Relaxed structures: I-42d ZnSnAs2(110) on P4mm BaTiO3(110)

1 cell of ZnSnAs2(110) on 2 of BaTiO3(110), with [1-11] along [1-11]; the film is strained by −2.4% and −4.0% in the plane and +2.5% along its normal. The learned potential PET-MAD placed the film on the substrate, for up to three pairs of terminations. DFT then relaxed up to 6 Å on each side of the interface, with the rest of the substrate held and the rest of the film rigid, and the same atoms of each slab alone.

The interface (22 As, 14 Ba, 42 O, 11 Sn, 14 Ti and 11 Zn atoms), relaxed in r2SCAN+rVV10:
114
Lattice="4.0379 5.6231 0 -4.0379 5.6231 0 0 0 56" pbc="T T F"
O -2.065 7.019 6.705
O 1.973 7.019 6.705
Ba -0.002 5.618 7.727
Ba -0.002 11.241 7.727
O -0.074 2.929 7.888
O -0.074 8.552 7.888
Ti -1.979 8.215 7.969
Ti 2.059 8.215 7.969
O -2.082 4.353 9.212
O 1.956 4.353 9.212
O -2.053 7.079 9.376
O 1.985 7.079 9.376
Ba 0.016 2.79 10.725
Ti -1.935 5.542 10.682
Ti 2.103 5.542 10.682
O -0.091 5.612 10.68
O 3.947 5.612 10.68
Ba 0.016 8.413 10.725
O -2.063 4.217 12.108
O 1.974 4.217 12.108
O -2.064 7.029 12.108
O 1.974 7.029 12.108
Ti -1.951 2.812 13.514
O -0.085 2.812 13.514
Ba -4.025 5.623 13.514
Ba 0.013 5.623 13.514
Ti -1.951 8.435 13.514
O -0.085 8.435 13.514
O -2.063 4.217 14.919
O 1.974 4.217 14.919
O -2.064 7.029 14.919
O 1.974 7.029 14.919
Ba 0.013 2.812 16.325
Ti -1.951 5.623 16.325
O -0.085 5.623 16.325
Ti 2.087 5.623 16.325
O 3.953 5.623 16.325
Ba 0.013 8.435 16.325
O -2.063 4.217 17.731
O 1.974 4.217 17.731
O -2.064 7.029 17.731
O 1.974 7.029 17.731
Ti -1.951 2.812 19.137
O -0.085 2.812 19.137
Ba -4.025 5.623 19.137
Ba 0.013 5.623 19.137
Ti -1.951 8.435 19.137
O -0.085 8.435 19.137
O -2.069 7.053 20.545
O 1.968 7.061 20.548
O -2.057 4.24 20.595
O 1.98 4.235 20.592
Ba 0.019 2.836 21.919
Ti -1.937 5.613 21.95
Ba 0.015 8.457 21.913
Ti 2.105 5.59 21.96
O -0.1 5.661 21.974
O 3.943 5.658 21.97
O -2.065 7.124 23.304
O 1.984 7.117 23.328
O -2.096 4.401 23.492
O 1.939 4.41 23.474
Ti -1.954 2.767 24.593
Ti -1.931 8.357 24.635
O -0.084 8.553 24.614
O -0.111 2.945 24.652
Ba 0.001 0.127 24.972
Ba -0.001 5.734 24.96
O -2.092 7.23 26.037
O 1.91 7.29 26.107
As -0.094 3.96 27.723
As -0.32 9.708 27.749
Zn -2.143 8.113 27.864
Sn 1.747 8.238 27.968
As -2.325 6.668 29.82
Zn -0.203 10.783 29.881
Sn -0.182 5.229 29.957
As 1.949 6.681 30.045
Sn -2.205 8.03 32.031
As -0.092 9.511 31.957
Zn 1.83 8.053 32.05
As -0.28 3.876 32.173
As 1.733 6.684 34.07
Zn -0.192 5.245 34.166
Sn -0.183 10.86 34.174
As -2.107 6.697 34.27
As -0.09 3.886 36.19
Sn 1.834 8.048 36.285
Zn -2.211 8.059 36.293
As -0.285 9.497 36.389
As -2.305 6.684 38.309
Sn -0.183 5.237 38.412
Zn -0.192 10.868 38.404
As 1.931 6.697 38.508
As -0.089 9.509 40.428
Sn -2.204 8.048 40.524
Zn 1.827 8.059 40.532
As -0.285 3.874 40.627
As 1.733 6.684 42.547
Zn -0.192 5.245 42.643
As -2.107 6.697 42.746
Sn -0.183 10.86 42.65
As -0.088 3.904 44.656
Sn 1.845 8.046 44.749
Zn -2.206 8.081 44.731
As -0.271 9.518 44.898
As -2.361 6.685 46.736
Sn -0.205 5.273 46.896
As 1.957 6.68 46.947
Zn -0.189 10.766 47.058
Zn 1.78 8.47 48.537
Sn 1.91 2.85 48.581
As -0.256 4.086 49.226
As -0.094 9.738 49.305

The strained slab of I-42d ZnSnAs2(110) alone (22 As, 11 Sn and 11 Zn atoms), relaxed in r2SCAN+rVV10:
44
Lattice="4.0379 5.6231 0 -4.0379 5.6231 0 0 0 35.84" pbc="T T F"
As -0.27 9.734 7
As -0.102 4.078 7.101
Sn 1.762 8.471 7.742
Zn 1.896 2.868 7.81
Zn -0.155 10.74 9.271
Sn -0.16 5.276 9.424
As -2.322 6.687 9.383
As 2.012 6.669 9.575
As -0.086 9.515 11.434
As -0.276 3.907 11.65
Sn -2.207 8.053 11.585
Zn 1.847 8.068 11.595
As 1.747 6.678 13.582
Zn -0.178 5.238 13.678
Sn -0.17 10.853 13.686
As -2.093 6.69 13.782
As -0.076 3.879 15.702
Sn 1.848 8.041 15.797
Zn -2.197 8.052 15.805
As -0.271 9.49 15.901
As -2.291 6.678 17.821
Sn -0.17 5.23 17.924
Zn -0.178 10.861 17.917
As 1.945 6.69 18.02
As -0.076 9.502 19.94
Sn -2.19 8.041 20.036
Zn 1.841 8.052 20.044
As -0.271 3.867 20.139
As 1.747 6.678 22.059
Zn -0.178 5.238 22.155
Sn -0.17 10.853 22.162
As -2.093 6.69 22.259
As -0.074 3.897 24.168
Zn -2.192 8.074 24.243
Sn 1.858 8.039 24.261
As -0.257 9.512 24.411
As -2.348 6.678 26.248
Sn -0.191 5.266 26.408
As 1.971 6.673 26.459
Zn -0.175 10.759 26.57
Zn 1.794 8.463 28.049
Sn 1.924 2.843 28.094
As -0.242 4.079 28.738
As -0.08 9.731 28.817
